Relaxed crystal structures

Hf16Zr7Ge8MoO64 (P-42m), relaxed in r2SCAN:
{"group": "P-42m", "cell": {"a": 9.98, "c": 10.438}, "sites": [["Mo", "1a", 0, 0, 0], ["Zr", "1d", 0.5, 0.5, 0], ["Zr", "2e", 0.5, 0, 0], ["Zr", "4n", 0.25, 0.25, 0.4995], ["Ge", "1c", 0, 0, 0.5], ["Ge", "1b", 0.5, 0.5, 0.5], ["Ge", "2f", 0.5, 0, 0.5], ["Ge", "4n", 0.2482, 0.2482, -0.0013], ["Hf", "8o", -0.0003, 0.2489, 0.2485], ["Hf", "8o", 0.5001, 0.2502, 0.2501], ["O", "4n", 0.0988, 0.0988, 0.1532], ["O", "4n", 0.5986, 0.5986, 0.1599], ["O", "8o", 0.5988, 0.0986, 0.1608], ["O", "4n", 0.349, 0.349, 0.6597], ["O", "4n", 0.1512, 0.1512, 0.6591], ["O", "8o", 0.348, 0.1511, 0.3387], ["O", "4n", 0.106, 0.106, 0.4081], ["O", "4n", 0.6068, 0.6068, 0.4104], ["O", "8o", 0.6066, 0.1073, 0.4109], ["O", "4n", 0.3559, 0.3559, 0.9101], ["O", "4n", 0.1417, 0.1417, 0.9064], ["O", "8o", 0.3563, 0.1426, 0.0882]]}

Hf16Zr8Ge7RuO64 (P-42m), relaxed in r2SCAN:
{"group": "P-42m", "cell": {"a": 9.997, "c": 10.456}, "sites": [["Zr", "1a", 0, 0, 0], ["Zr", "1d", 0.5, 0.5, 0], ["Zr", "2e", 0.5, 0, 0], ["Zr", "4n", 0.2509, 0.2509, 0.4975], ["Ru", "1c", 0, 0, 0.5], ["Ge", "1b", 0.5, 0.5, 0.5], ["Ge", "2f", 0.5, 0, 0.5], ["Ge", "4n", 0.2495, 0.2495, -0.0012], ["Hf", "8o", 0.0015, 0.2491, 0.2512], ["Hf", "8o", 0.5014, 0.2503, 0.2484], ["O", "4n", 0.0995, 0.0995, 0.1568], ["O", "4n", 0.5984, 0.5984, 0.1596], ["O", "8o", 0.5991, 0.0978, 0.1612], ["O", "4n", 0.3462, 0.3462, 0.661], ["O", "4n", 0.142, 0.142, 0.6511], ["O", "8o", 0.3518, 0.1521, 0.338], ["O", "4n", 0.1144, 0.1144, 0.4019], ["O", "4n", 0.606, 0.606, 0.4099], ["O", "8o", 0.6085, 0.1063, 0.4115], ["O", "4n", 0.3566, 0.3566, 0.9102], ["O", "4n", 0.144, 0.144, 0.9063], ["O", "8o", 0.3569, 0.1435, 0.088]]}

Bi2Hf24Zr11Ge11O96 (Imm2), relaxed in r2SCAN:
{"group": "Imm2", "cell": {"a": 14.177, "b": 21.255, "c": 10.532}, "sites": [["Bi", "2a", 0, 0, 0.0014], ["Zr", "2b", 0, 0.5, 0.497], ["Zr", "4d", 0, 0.3292, 0.0002], ["Zr", "4d", 0, 0.1663, 0.5023], ["Zr", "8e", 0.2506, 0.1674, 0], ["Zr", "4c", 0.2449, 0, 0.4965], ["Ge", "2a", 0, 0, 0.5016], ["Bi", "2b", 0, 0.5, -0.0014], ["Ge", "4d", 0, 0.3327, 0.5008], ["Ge", "4d", 0, 0.1667, 0], ["Ge", "8e", 0.2508, 0.1665, 0.4996], ["Ge", "4c", 0.2526, 0, -0.0027], ["Hf", "8e", 0.1231, 0.0848, 0.2522], ["Hf", "8e", 0.1254, 0.2491, 0.252], ["Hf", "8e", 0.1251, 0.4154, 0.2503], ["Hf", "8e", 0.3735, 0.0833, 0.2455], ["Hf", "8e", 0.3744, 0.2507, 0.2497], ["Hf", "8e", 0.3739, 0.4171, 0.2487], ["O", "4c", 0.1089, 0, 0.1693], ["O", "4d", 0, 0.0722, 0.8332], ["O", "4c", 0.4021, 0, 0.1564], ["O", "4d", 0, 0.4333, 0.3397], ["O", "8e", 0.1003, 0.3316, 0.1622], ["O", "4d", 0, 0.4054, 0.8431], ["O", "4d", 0, 0.2683, 0.8369], ["O", "8e", 0.0991, 0.1664, 0.661], ["O", "4d", 0, 0.2307, 0.3388], ["O", "4d", 0, 0.0994, 0.3464], ["O", "8e", 0.3497, 0.1675, 0.1608], ["O", "8e", 0.1549, 0.167, 0.1619], ["O", "8e", 0.25, 0.2335, 0.8404], ["O", "8e", 0.2507, 0.1036, 0.8364], ["O", "4c", 0.3591, 0, 0.6525], ["O", "4c", 0.1523, 0, 0.6574], ["O", "8e", 0.2488, 0.0673, 0.3367], ["O", "4c", 0.1066, 0, 0.4136], ["O", "4d", 0, 0.0709, 0.5899], ["O", "4c", 0.3805, 0, 0.3986], ["O", "4d", 0, 0.4196, 0.0971], ["O", "8e", 0.1063, 0.3326, 0.4114], ["O", "4d", 0, 0.4038, 0.5895], ["O", "4d", 0, 0.2614, 0.5883], ["O", "8e", 0.1075, 0.1682, 0.9136], ["O", "4d", 0, 0.2379, 0.0886], ["O", "4d", 0, 0.1011, 0.103], ["O", "8e", 0.3581, 0.1667, 0.4118], ["O", "8e", 0.1432, 0.1663, 0.4124], ["O", "8e", 0.2486, 0.2374, 0.589], ["O", "8e", 0.2515, 0.0947, 0.5872], ["O", "4c", 0.3578, 0, 0.905], ["O", "4c", 0.1517, 0, 0.899], ["O", "8e", 0.2554, 0.0718, 0.0839]]}

BiHf15Zr7Ge7O60 (Cm), relaxed in r2SCAN:
{"group": "Cm", "cell": {"a": 10.521, "b": 21.244, "c": 18.478, "beta": 106.63}, "sites": [["Bi", "2a", 0.0041, 0, 0.0001], ["Bi", "2a", 0.6999, 0, 0.4002], ["Zr", "2a", 0.5954, 0, 0.196], ["Zr", "2a", 0.1967, 0, 0.4006], ["Zr", "2a", 0.7988, 0, 0.6041], ["Zr", "2a", 0.3998, 0, 0.7996], ["Zr", "4b", 0.0061, 0.3337, 0], ["Zr", "4b", 0.6012, 0.3328, 0.2], ["Zr", "4b", 0.1986, 0.3289, 0.4003], ["Zr", "4b", 0.7983, 0.3333, 0.6004], ["Zr", "4b", 0.402, 0.3327, 0.7992], ["Ge", "2a", 0.5027, 0, -0.0012], ["Ge", "2a", 0.0989, 0, 0.2024], ["Ge", "2a", 0.2973, 0, 0.5998], ["Ge", "2a", 0.9011, 0, 0.7994], ["Ge", "4b", 0.505, 0.3318, -0.0002], ["Ge", "4b", 0.1013, 0.3334, 0.2011], ["Ge", "4b", 0.6977, 0.3346, 0.4007], ["Ge", "4b", 0.2988, 0.3333, 0.5994], ["Ge", "4b", 0.9012, 0.3332, 0.7993], ["Hf", "4b", 0.3033, 0.0851, 0.0974], ["Hf", "4b", 0.3032, 0.25, 0.099], ["Hf", "4b", 0.3005, 0.4173, 0.1], ["Hf", "4b", 0.3948, 0.0828, 0.2982], ["Hf", "4b", 0.3999, 0.2495, 0.298], ["Hf", "4b", 0.3997, 0.415, 0.2995], ["Hf", "4b", 0.4964, 0.083, 0.5012], ["Hf", "4b", 0.4986, 0.2489, 0.5013], ["Hf", "4b", 0.4995, 0.4151, 0.5005], ["Hf", "4b", 0.5993, 0.084, 0.7015], ["Hf", "4b", 0.6004, 0.2495, 0.7005], ["Hf", "4b", 0.6002, 0.4165, 0.7009], ["Hf", "4b", 0.6997, 0.0826, 0.8988], ["Hf", "4b", 0.7048, 0.2498, 0.9], ["Hf", "4b", 0.706, 0.4154, 0.9003], ["O", "2a", 0.2152, 0, 0.087], ["O", "2a", 0.1279, 0, 0.9126], ["O", "4b", 0.8355, 0.0723, -0.0004], ["O", "4b", 0.204, 0.3333, 0.0803], ["O", "4b", 0.1247, 0.3332, 0.9203], ["O", "4b", 0.8434, 0.2688, -0.0001], ["O", "4b", 0.849, 0.4004, -0.0008], ["O", "2a", 0.7966, 0, 0.2881], ["O", "2a", 0.7205, 0, 0.1228], ["O", "4b", 0.4372, 0.0673, 0.1988], ["O", "4b", 0.7999, 0.3331, 0.2806], ["O", "4b", 0.7274, 0.3327, 0.1243], ["O", "4b", 0.4417, 0.2666, 0.1997], ["O", "4b", 0.4374, 0.3965, 0.2001], ["O", "2a", 0.3954, 0, 0.4798], ["O", "2a", 0.3173, 0, 0.3222], ["O", "4b", 0.0388, 0.0664, 0.4004], ["O", "4b", 0.4001, 0.3316, 0.4805], ["O", "4b", 0.3219, 0.3312, 0.321], ["O", "4b", 0.0347, 0.2684, 0.4002], ["O", "4b", 0.0422, 0.4051, 0.4], ["O", "2a", 1.0003, 0, 0.676], ["O", "2a", 0.9075, 0, 0.5117], ["O", "4b", 0.6365, 0.067, 0.6017], ["O", "4b", 0.9993, 0.3333, 0.6781], ["O", "4b", 0.9193, 0.3338, 0.5216], ["O", "4b", 0.6379, 0.2677, 0.6002], ["O", "4b", 0.637, 0.3988, 0.6005], ["O", "2a", 0.5974, 0, 0.8797], ["O", "2a", 0.5216, 0, 0.7213], ["O", "4b", 0.241, 0.0662, 0.7993], ["O", "4b", 0.604, 0.3326, 0.8755], ["O", "4b", 0.5203, 0.333, 0.7189], ["O", "4b", 0.2417, 0.2666, 0.7994], ["O", "4b", 0.2395, 0.3966, 0.7997], ["O", "2a", 0.4582, 0, 0.0847], ["O", "2a", 0.3723, 0, 0.9135], ["O", "4b", 0.5928, 0.071, 0.0009], ["O", "4b", 0.4601, 0.3313, 0.0856], ["O", "4b", 0.375, 0.3305, 0.9138], ["O", "4b", 0.5951, 0.261, 0.0005], ["O", "4b", 0.606, 0.3984, -0.0001], ["O", "2a", 0.0481, 0, 0.2864], ["O", "2a", 0.9611, 0, 0.121], ["O", "4b", 0.1871, 0.0717, 0.2046], ["O", "4b", 0.0541, 0.3329, 0.2864], ["O", "4b", 0.9725, 0.3337, 0.1144], ["O", "4b", 0.1911, 0.2625, 0.2016], ["O", "4b", 0.1896, 0.4052, 0.2028], ["O", "2a", 0.6461, 0, 0.4956], ["O", "2a", 0.5508, 0, 0.3046], ["O", "4b", 0.7959, 0.0808, 0.3999], ["O", "4b", 0.6516, 0.3343, 0.4859], ["O", "4b", 0.5675, 0.3334, 0.3149], ["O", "4b", 0.7854, 0.2631, 0.4021], ["O", "4b", 0.7889, 0.4046, 0.401], ["O", "2a", 0.2534, 0, 0.6855], ["O", "2a", 0.163, 0, 0.5155], ["O", "4b", 0.3853, 0.0712, 0.5992], ["O", "4b", 0.2538, 0.3325, 0.6849], ["O", "4b", 0.166, 0.3331, 0.5139], ["O", "4b", 0.3862, 0.2617, 0.5989], ["O", "4b", 0.385, 0.4052, 0.598], ["O", "2a", 0.84, 0, 0.8787], ["O", "2a", 0.7681, 0, 0.7142], ["O", "4b", 0.9865, 0.0716, 0.7963], ["O", "4b", 0.8582, 0.3335, 0.8853], ["O", "4b", 0.7686, 0.3338, 0.7143], ["O", "4b", 0.9904, 0.2626, 0.7981], ["O", "4b", 0.9897, 0.4046, 0.7989]]}

Bi2Hf25Zr13Ge12O104 (I-4), relaxed in r2SCAN:
{"group": "I-4", "cell": {"a": 18.088, "c": 10.495}, "sites": [["Bi", "2c", 0, 0.5, 0.25], ["Bi", "2b", 0, 0, 0.5], ["Zr", "2a", 0, 0, 0], ["Zr", "8g", 0.1528, 0.232, 0.0025], ["Zr", "8g", 0.3824, 0.0782, 0.0015], ["Zr", "8g", 0.3033, 0.4607, -0.0014], ["Ge", "8g", 0.1545, 0.2297, 0.5011], ["Ge", "8g", 0.3855, 0.0773, 0.5001], ["Ge", "8g", 0.3097, 0.4592, 0.5007], ["Hf", "2d", 0, 0.5, 0.75], ["Hf", "8g", 0.1528, 0.732, 0.2466], ["Hf", "8g", 0.3836, 0.579, 0.2516], ["Hf", "8g", 0.3088, 0.9624, 0.2484], ["Hf", "8g", 0.6561, 0.2288, 0.2489], ["Hf", "8g", 0.8835, 0.0761, 0.2477], ["Hf", "8g", 0.8079, 0.4603, 0.2462], ["O", "8g", 0.0759, 0.0159, 0.1586], ["O", "8g", 0.2288, 0.2462, 0.1636], ["O", "8g", 0.0758, 0.2169, 0.161], ["O", "8g", 0.1369, 0.3075, 0.8427], ["O", "8g", 0.1666, 0.1587, 0.8384], ["O", "8g", 0.4595, 0.0923, 0.1611], ["O", "8g", 0.308, 0.0627, 0.1609], ["O", "8g", 0.3685, 0.1541, 0.8413], ["O", "8g", 0.3896, 0.0008, 0.8519], ["O", "8g", 0.392, 0.4784, 0.1543], ["O", "8g", 0.2356, 0.4473, 0.164], ["O", "8g", 0.2904, 0.5378, 0.837], ["O", "8g", 0.3209, 0.3836, 0.8382], ["O", "8g", 0.0926, 0.0189, 0.401], ["O", "8g", 0.2372, 0.2463, 0.4138], ["O", "8g", 0.072, 0.2126, 0.413], ["O", "8g", 0.1392, 0.3114, 0.5914], ["O", "8g", 0.17, 0.1473, 0.5896], ["O", "8g", 0.467, 0.0917, 0.4092], ["O", "8g", 0.3032, 0.0611, 0.4109], ["O", "8g", 0.3646, 0.1577, 0.5905], ["O", "8g", 0.3949, 0.9934, 0.5869], ["O", "8g", 0.39, 0.4761, 0.4079], ["O", "8g", 0.2298, 0.4351, 0.4143], ["O", "8g", 0.2916, 0.5419, 0.5864], ["O", "8g", 0.3291, 0.3781, 0.5905]]}

Bi2Hf24Zr11Ge11O96 (C2), relaxed in r2SCAN:
{"group": "C2", "cell": {"a": 15.856, "b": 10.533, "c": 20.04, "beta": 108.48}, "sites": [["Bi", "2a", 0, -0.0061, 0], ["Bi", "2b", 0, 0.4954, 0.5], ["Zr", "2b", 0, 0.0058, 0.5], ["Zr", "4c", 0.0018, 0, 0.2502], ["Zr", "4c", 0.3347, -0.0069, 0.084], ["Zr", "4c", 0.3319, 0.0041, 0.3309], ["Zr", "4c", 0.3279, 0.003, 0.5861], ["Zr", "4c", 0.3325, -0.0019, 0.8337], ["Ge", "2a", 0, 0.4951, 0], ["Ge", "4c", 0.0024, 0.499, 0.2511], ["Ge", "4c", 0.3337, 0.4949, 0.0837], ["Ge", "4c", 0.3365, 0.5045, 0.333], ["Ge", "4c", 0.3323, 0.5018, 0.5824], ["Ge", "4c", 0.3309, 0.4988, 0.8324], ["Hf", "4c", 0.001, 0.2495, 0.1245], ["Hf", "4c", 0.0024, 0.2513, 0.3733], ["Hf", "4c", 0.334, 0.2501, 0.2063], ["Hf", "4c", 0.3354, 0.2547, 0.4573], ["Hf", "4c", 0.3339, 0.2519, 0.7107], ["Hf", "4c", 0.3333, 0.2404, 0.9601], ["Hf", "4c", 0.1673, 0.2473, 0.0426], ["Hf", "4c", 0.1668, 0.2505, 0.2894], ["Hf", "4c", 0.1683, 0.2529, 0.5405], ["Hf", "4c", 0.1677, 0.2476, 0.7926], ["Hf", "4c", 0.4983, 0.2423, 0.1245], ["Hf", "4c", 0.5001, 0.2552, 0.3741], ["O", "4c", 0.0718, 0.1629, 0.9641], ["O", "4c", 0.0737, 0.8265, 0.0732], ["O", "4c", 0.0659, 0.1639, 0.4672], ["O", "4c", 0.0642, 0.8457, 0.5658], ["O", "4c", 0.0655, 0.1602, 0.2178], ["O", "4c", 0.0694, 0.8412, 0.3178], ["O", "4c", 0.0648, 0.1626, 0.7174], ["O", "4c", 0.0608, 0.8352, 0.8123], ["O", "4c", 0.4017, 0.1485, 0.0499], ["O", "4c", 0.4005, 0.1643, 0.299], ["O", "4c", 0.4036, 0.1588, 0.5482], ["O", "4c", 0.3975, 0.1591, 0.8004], ["O", "4c", 0.2718, 0.1587, 0.1152], ["O", "4c", 0.2664, 0.1651, 0.3659], ["O", "4c", 0.2679, 0.167, 0.6167], ["O", "4c", 0.2662, 0.1565, 0.8664], ["O", "4c", 0.4021, 0.8364, 0.1519], ["O", "4c", 0.4097, 0.8498, 0.409], ["O", "4c", 0.3961, 0.8397, 0.6508], ["O", "4c", 0.3984, 0.8395, 0.8992], ["O", "4c", 0.2697, 0.8319, 0.0203], ["O", "4c", 0.2729, 0.8374, 0.2717], ["O", "4c", 0.2641, 0.8401, 0.5178], ["O", "4c", 0.265, 0.8396, 0.7671], ["O", "4c", 0.0699, 0.4061, 0.9634], ["O", "4c", 0.0724, 0.5821, 0.0713], ["O", "4c", 0.0829, 0.4057, 0.4593], ["O", "4c", 0.0779, 0.6024, 0.5783], ["O", "4c", 0.0738, 0.4107, 0.2154], ["O", "4c", 0.0739, 0.5905, 0.3212], ["O", "4c", 0.067, 0.4137, 0.7099], ["O", "4c", 0.0688, 0.5852, 0.8209], ["O", "4c", 0.3996, 0.3915, 0.0511], ["O", "4c", 0.4085, 0.4142, 0.2997], ["O", "4c", 0.404, 0.4131, 0.5473], ["O", "4c", 0.3984, 0.4123, 0.7927], ["O", "4c", 0.2631, 0.4065, 0.1201], ["O", "4c", 0.2661, 0.4167, 0.3698], ["O", "4c", 0.2573, 0.4168, 0.6159], ["O", "4c", 0.2566, 0.4097, 0.864], ["O", "4c", 0.4047, 0.5825, 0.1556], ["O", "4c", 0.4047, 0.5967, 0.4038], ["O", "4c", 0.4046, 0.5899, 0.6532], ["O", "4c", 0.3976, 0.5967, 0.8996], ["O", "4c", 0.2603, 0.5796, 0.012], ["O", "4c", 0.2637, 0.5896, 0.2617], ["O", "4c", 0.2635, 0.5912, 0.51], ["O", "4c", 0.2599, 0.5895, 0.7615]]}

Bi2Hf24Zr11Ge11O96 (P1), relaxed in r2SCAN:
{"group": "P1", "cell": {"a": 9.498, "b": 10.531, "c": 20.051, "alpha": 90.04, "beta": 105.02, "gamma": 56.37}, "sites": [["Bi", "1a", 0.0047, 0.9884, 0.9989], ["Bi", "1a", 0.67, 0.1746, 0.0832], ["Zr", "1a", 0.0139, -0.0075, 0.2576], ["Zr", "1a", -0.0001, 0.0019, 0.5013], ["Zr", "1a", -0.0037, 0.0017, 0.7498], ["Zr", "1a", 0.6676, 0.6555, 0.0845], ["Zr", "1a", 0.6706, 0.6647, 0.3354], ["Zr", "1a", 0.6654, 0.6672, 0.5835], ["Zr", "1a", 0.663, 0.6662, 0.8325], ["Zr", "1a", 0.331, 0.3306, 0.1676], ["Zr", "1a", 0.3356, 0.3341, 0.4166], ["Zr", "1a", 0.3304, 0.3355, 0.6648], ["Zr", "1a", 0.3174, 0.3358, 0.9099], ["Ge", "1a", -0.0032, 0.496, -0.0006], ["Ge", "1a", 0.0027, 0.4977, 0.2514], ["Ge", "1a", 0.0005, 0.4996, 0.5002], ["Ge", "1a", -0.0076, 0.5004, 0.747], ["Ge", "1a", 0.6705, 0.1674, 0.3342], ["Ge", "1a", 0.6652, 0.1695, 0.583], ["Ge", "1a", 0.6583, 0.1719, 0.831], ["Ge", "1a", 0.3396, 0.8293, 0.1704], ["Ge", "1a", 0.3381, 0.8297, 0.4197], ["Ge", "1a", 0.3307, 0.8349, 0.6664], ["Ge", "1a", 0.333, 0.8303, 0.9161], ["Hf", "1a", 0.0084, 0.2436, 0.1292], ["Hf", "1a", 0.0051, 0.2504, 0.3782], ["Hf", "1a", 0.0008, 0.25, 0.6259], ["Hf", "1a", -0.0033, 0.2496, 0.8748], ["Hf", "1a", 0.6677, 0.9113, 0.2091], ["Hf", "1a", 0.6689, 0.9169, 0.4602], ["Hf", "1a", 0.6646, 0.9174, 0.7078], ["Hf", "1a", 0.6669, 0.9022, 0.9603], ["Hf", "1a", 0.3259, 0.5776, 0.0372], ["Hf", "1a", 0.3331, 0.5836, 0.2919], ["Hf", "1a", 0.3314, 0.5859, 0.5416], ["Hf", "1a", 0.3274, 0.5863, 0.7883], ["Hf", "1a", 0.3377, 0.077, 0.0432], ["Hf", "1a", 0.342, 0.0799, 0.2955], ["Hf", "1a", 0.3353, 0.0838, 0.5422], ["Hf", "1a", 0.3354, 0.081, 0.7906], ["Hf", "1a", -0.0059, 0.7423, 0.1257], ["Hf", "1a", -0.0013, 0.7507, 0.377], ["Hf", "1a", -0.0023, 0.7523, 0.6247], ["Hf", "1a", -0.0049, 0.7479, 0.8714], ["Hf", "1a", 0.6709, 0.4133, 0.212], ["Hf", "1a", 0.6672, 0.4163, 0.4589], ["Hf", "1a", 0.6655, 0.416, 0.7082], ["Hf", "1a", 0.6574, 0.4198, 0.954], ["O", "1a", 0.1379, 0.0974, 0.9661], ["O", "1a", 0.1404, 0.0934, 0.2226], ["O", "1a", 0.1327, 0.0957, 0.4689], ["O", "1a", 0.1291, 0.0962, 0.7176], ["O", "1a", 0.8318, 0.2376, 0.0422], ["O", "1a", 0.8731, 0.2263, 0.2883], ["O", "1a", 0.8684, 0.2281, 0.5339], ["O", "1a", 0.8662, 0.2268, 0.7821], ["O", "1a", 0.1459, 0.7517, 0.0737], ["O", "1a", 0.1366, 0.7695, 0.3197], ["O", "1a", 0.1297, 0.7753, 0.5661], ["O", "1a", 0.1248, 0.7746, 0.8126], ["O", "1a", 0.8515, 0.8999, 0.9272], ["O", "1a", 0.8709, 0.9025, 0.1859], ["O", "1a", 0.8699, 0.9054, 0.436], ["O", "1a", 0.8646, 0.9072, 0.6834], ["O", "1a", 0.8046, 0.7398, 0.0505], ["O", "1a", 0.8033, 0.7588, 0.3016], ["O", "1a", 0.7981, 0.7624, 0.5508], ["O", "1a", 0.791, 0.7629, 0.7989], ["O", "1a", 0.5431, 0.884, 0.1163], ["O", "1a", 0.5411, 0.8906, 0.3686], ["O", "1a", 0.5334, 0.8948, 0.6163], ["O", "1a", 0.5281, 0.8932, 0.8658], ["O", "1a", 0.803, 0.4351, 0.1519], ["O", "1a", 0.8017, 0.44, 0.4011], ["O", "1a", 0.7958, 0.441, 0.6486], ["O", "1a", 0.7939, 0.441, 0.8974], ["O", "1a", 0.5359, 0.5652, 0.0196], ["O", "1a", 0.5413, 0.5663, 0.2713], ["O", "1a", 0.5345, 0.5725, 0.5177], ["O", "1a", 0.5305, 0.5739, 0.7661], ["O", "1a", 0.4862, 0.4069, 0.1292], ["O", "1a", 0.4674, 0.4278, 0.3833], ["O", "1a", 0.4633, 0.4302, 0.6326], ["O", "1a", 0.4502, 0.4374, 0.8801], ["O", "1a", 0.2104, 0.5553, 0.1991], ["O", "1a", 0.2044, 0.5601, 0.4493], ["O", "1a", 0.197, 0.5613, 0.6977], ["O", "1a", 0.1835, 0.5607, 0.9467], ["O", "1a", 0.4679, 0.1036, 0.2341], ["O", "1a", 0.4643, 0.1079, 0.4817], ["O", "1a", 0.46, 0.1085, 0.7294], ["O", "1a", 0.4655, 0.1032, 0.9821], ["O", "1a", 0.2008, 0.2371, 0.1005], ["O", "1a", 0.2039, 0.2395, 0.3514], ["O", "1a", 0.1992, 0.2406, 0.5995], ["O", "1a", 0.1936, 0.2379, 0.8471], ["O", "1a", 0.1354, 0.3408, 0.9605], ["O", "1a", 0.1424, 0.3398, 0.2137], ["O", "1a", 0.1433, 0.341, 0.464], ["O", "1a", 0.1368, 0.3425, 0.7112], ["O", "1a", 0.8605, 0.4687, 0.0352], ["O", "1a", 0.8597, 0.4818, 0.2869], ["O", "1a", 0.8565, 0.4847, 0.5358], ["O", "1a", 0.8504, 0.484, 0.7833], ["O", "1a", 0.1479, 0.5057, 0.0706], ["O", "1a", 0.1481, 0.5146, 0.3205], ["O", "1a", 0.1428, 0.5184, 0.5702], ["O", "1a", 0.1319, 0.5197, 0.8181], ["O", "1a", 0.8457, 0.657, 0.929], ["O", "1a", 0.8635, 0.6555, 0.1799], ["O", "1a", 0.8617, 0.6592, 0.4294], ["O", "1a", 0.8527, 0.6624, 0.6777], ["O", "1a", 0.8097, 0.9741, 0.049], ["O", "1a", 0.8164, 0.0035, 0.3014], ["O", "1a", 0.8077, 0.0083, 0.5479], ["O", "1a", 0.8028, 0.0109, 0.7961], ["O", "1a", 0.5147, 0.1408, 0.122], ["O", "1a", 0.5253, 0.1502, 0.3684], ["O", "1a", 0.5203, 0.1522, 0.6168], ["O", "1a", 0.5075, 0.1585, 0.8621], ["O", "1a", 0.8332, 0.1754, 0.1688], ["O", "1a", 0.8085, 0.1853, 0.4069], ["O", "1a", 0.8066, 0.1857, 0.6546], ["O", "1a", 0.79, 0.201, 0.9011], ["O", "1a", 0.4936, 0.3426, 0], ["O", "1a", 0.5307, 0.3223, 0.2607], ["O", "1a", 0.5256, 0.327, 0.5112], ["O", "1a", 0.5196, 0.3297, 0.759], ["O", "1a", 0.4832, 0.6662, 0.1365], ["O", "1a", 0.48, 0.6721, 0.3832], ["O", "1a", 0.4729, 0.676, 0.6303], ["O", "1a", 0.4772, 0.6696, 0.8816], ["O", "1a", 0.2023, 0.8122, 0.2099], ["O", "1a", 0.193, 0.816, 0.4549], ["O", "1a", 0.1878, 0.8168, 0.7015], ["O", "1a", 0.2016, 0.7933, 0.9502], ["O", "1a", 0.4861, 0.8453, 0.2403], ["O", "1a", 0.4775, 0.8513, 0.4896], ["O", "1a", 0.4707, 0.8533, 0.7377], ["O", "1a", 0.4754, 0.8447, 0.9885], ["O", "1a", 0.1999, -0.005, 0.1029], ["O", "1a", 0.1978, 0.9903, 0.3495], ["O", "1a", 0.1885, 0.9955, 0.5963], ["O", "1a", 0.185, 0.9902, 0.8461]]}
